Relaxed surfaces of ZrN (P63/mmc)

Miller indices refer to the conventional cell with roughly a = 3.2 Å, c = 11.0 Å. A slab's termination, or an adsorbate's site, needn't be the most stable one. Unless it was free, the lattice is the bulk crystal's, which may come from another functional.

A (10-11) slab (16 N and 16 Zr atoms), relaxed in r2SCAN with the first 15 atoms held:
32
Lattice="3.2149 0 0 1.6075 11.1487 0 0 0 26.7771" pbc="T T F"
Zr 3.215 0.759 11.189
Zr 3.215 9.063 11.414
Zr 1.607 6.218 11.638
N 3.215 4.61 12.182
N 1.607 10.068 12.631
Zr 1.607 3.141 12.762
N 3.215 7.362 12.892
N 3.215 1.672 13.341
Zr 1.607 0.064 13.885
Zr 1.607 8.367 14.11
Zr 3.215 5.522 14.334
N 1.607 3.914 14.878
N 3.215 9.373 15.327
Zr 3.215 2.445 15.458
N 1.607 6.667 15.588
N 3.215 8.586 7.828
Zr 1.607 9.578 8.702
Zr 3.215 6.879 9.044
N 1.607 5.285 9.411
N 3.215 10.711 9.967
Zr 3.215 3.905 10.147
N 1.607 8.034 10.184
N 1.607 2.413 10.658
N 1.607 0.981 16.064
Zr 1.607 10.51 16.551
Zr 1.607 4.733 16.944
Zr 3.215 7.68 16.875
N 3.215 3.233 17.619
Zr 1.607 1.718 18.079
N 1.607 8.704 18.055
N 3.215 0.306 18.755
Zr 3.215 9.904 19.063
